Relaxed structures: Pm-3m SrMg(111) on P63/mmc Ti2AlN(0001)

1 cell of SrMg(111) on 4 of Ti2AlN(0001), with [1-10] along [11-20]; the film is strained by +0.7% and +0.7% in the plane and −0.2% along its normal. The learned potential PET-MAD placed the film on the substrate, for up to three pairs of terminations. DFT then relaxed up to 6 Å on each side of the interface, with the rest of the substrate held and the rest of the film rigid, and the same atoms of each slab alone.

The interface (8 Al, 5 Mg, 8 N, 5 Sr and 16 Ti atoms), relaxed in r2SCAN+rVV10:
42
Lattice="5.9503 0 0 -2.9751 5.1531 0 0 0 38.4" pbc="T T F"
Al 0.001 1.715 7.045
Al 2.976 1.715 7.045
Al -1.486 4.291 7.045
Al 1.489 4.291 7.045
Ti 1.487 0.858 9.272
Ti 4.462 0.858 9.272
Ti 0 3.434 9.272
Ti 2.975 3.434 9.272
N 2.974 0.001 10.444
N 5.949 0.001 10.444
N 1.486 2.577 10.444
N 4.462 2.577 10.444
Ti -0.001 1.718 11.605
Ti 2.974 1.718 11.605
Ti -1.489 4.294 11.605
Ti 1.487 4.294 11.605
Al 1.488 0.859 13.811
Al 4.463 0.859 13.811
Al 0 3.435 13.811
Al 2.975 3.435 13.811
Ti 2.98 1.713 16.049
Ti 0.004 1.716 16.055
Ti -1.479 4.288 16.052
Ti 1.49 4.289 16.055
N -1.484 2.573 17.222
N 1.491 2.573 17.219
N -2.972 5.149 17.203
N 0.003 5.149 17.222
Ti 1.484 0.853 18.351
Ti 4.469 0.853 18.354
Ti 0.003 3.431 18.36
Ti 2.977 3.438 18.351
Mg 2.965 1.719 20.706
Mg -2.948 5.133 20.91
Sr 0.007 3.426 21.638
Sr 2.967 1.711 24.102
Mg -0.003 3.424 25.389
Sr 2.985 5.135 26.384
Mg 2.99 1.7 27.674
Sr 0.014 3.416 28.829
Mg -2.96 5.136 29.867
Sr 2.986 1.7 31.206

The strained slab of Pm-3m SrMg(111) alone (5 Mg and 5 Sr atoms), relaxed in r2SCAN+rVV10:
10
Lattice="5.9503 0 0 -2.9751 5.1531 0 0 0 24" pbc="T T F"
Mg 2.982 1.703 6.869
Sr 0.005 3.421 7.628
Mg 2.978 5.139 8.576
Sr 2.98 1.7 10.11
Mg 0.005 3.417 11.221
Sr 2.979 5.133 12.376
Mg 2.985 1.697 13.667
Sr 0.008 3.414 14.821
Mg 2.985 5.133 15.859
Sr 2.981 1.697 17.199

The interface (8 Al, 5 Mg, 8 N, 5 Sr and 16 Ti atoms), relaxed in r2SCAN+rVV10:
42
Lattice="5.9503 0 0 -2.9751 5.1531 0 0 0 38.4" pbc="T T F"
Al 0.001 1.715 7.26
Al 2.976 1.715 7.26
Al -1.486 4.291 7.26
Al 1.489 4.291 7.26
Ti 1.487 0.858 9.488
Ti 4.462 0.858 9.488
Ti 0 3.434 9.488
Ti 2.975 3.434 9.488
N 2.974 0.001 10.659
N 5.949 0.001 10.659
N 1.486 2.577 10.659
N 4.462 2.577 10.659
Ti -0.001 1.718 11.82
Ti 2.974 1.718 11.82
Ti -1.489 4.294 11.82
Ti 1.487 4.294 11.82
Al 1.488 0.859 14.027
Al 4.463 0.859 14.027
Al 0 3.435 14.027
Al 2.975 3.435 14.027
Ti 0.005 1.725 16.27
Ti 2.981 1.714 16.264
Ti -1.469 4.283 16.268
Ti 1.483 4.285 16.27
N -1.477 2.576 17.448
N 1.485 2.578 17.446
N 0.005 5.143 17.448
N -2.971 5.15 17.387
Ti 1.481 0.852 18.545
Ti 2.977 3.444 18.545
Ti 4.473 0.852 18.554
Ti 0.001 3.434 18.664
Mg 2.975 1.722 21.123
Sr 0.005 0.003 21.352
Sr 0 3.44 22.948
Mg 0.008 0 24.607
Sr 2.981 1.718 25.296
Mg -0.006 3.444 26.694
Sr 5.942 0.007 27.835
Mg 2.972 1.72 29.282
Sr -0.003 3.441 30.287
Mg -0.003 0.008 31.124

The strained slab of Pm-3m SrMg(111) alone (5 Mg and 5 Sr atoms), relaxed in r2SCAN+rVV10:
10
Lattice="5.9503 0 0 -2.9751 5.1531 0 0 0 24" pbc="T T F"
Sr 0.001 0.007 6.753
Mg 2.977 1.724 8.157
Sr 0.002 3.441 9.215
Mg 0.002 0.004 10.29
Sr 2.984 1.716 11.674
Mg 0.006 3.435 12.789
Sr -2.972 5.151 13.93
Mg 2.984 1.711 15.376
Sr 0.009 3.431 16.381
Mg -2.967 5.151 17.218

The interface (8 Al, 5 Mg, 8 N, 5 Sr and 16 Ti atoms), relaxed in r2SCAN+rVV10:
42
Lattice="5.9503 0 0 -2.9751 5.1531 0 0 0 38.4" pbc="T T F"
Ti 0.001 1.714 7.176
Ti 2.976 1.714 7.176
Ti -1.487 4.29 7.176
Ti 1.488 4.29 7.176
N 0 0.001 8.333
N 2.975 0.001 8.333
N -1.488 2.577 8.333
N 1.488 2.577 8.333
Ti 1.489 0.857 9.486
Ti 4.464 0.857 9.486
Ti 0.001 3.434 9.486
Ti 2.976 3.434 9.486
Al 0 1.718 11.707
Al 2.975 1.718 11.707
Al -1.488 4.294 11.707
Al 1.488 4.294 11.707
Ti 1.484 0.857 13.932
Ti 4.461 0.86 13.934
Ti -0.005 3.438 13.933
Ti 2.975 3.439 13.932
N 0 0 15.103
N 2.974 0 15.103
N -1.488 2.578 15.103
N 1.486 2.577 15.094
Ti 0.008 1.719 16.257
Ti 2.969 1.721 16.256
Ti -1.484 4.292 16.291
Ti 1.49 4.287 16.257
Al 4.46 0.863 18.409
Al 1.488 0.84 18.53
Al -0.01 3.442 18.535
Al 2.987 3.443 18.531
Mg 1.488 2.568 20.8
Mg -1.494 4.29 21.035
Sr 4.465 0.847 21.631
Sr 1.508 2.55 24.174
Mg 4.475 0.837 25.413
Sr -1.492 4.282 26.439
Mg 1.486 2.569 27.73
Sr 4.461 0.85 28.884
Mg -1.49 4.287 29.922
Sr 1.484 2.566 31.262
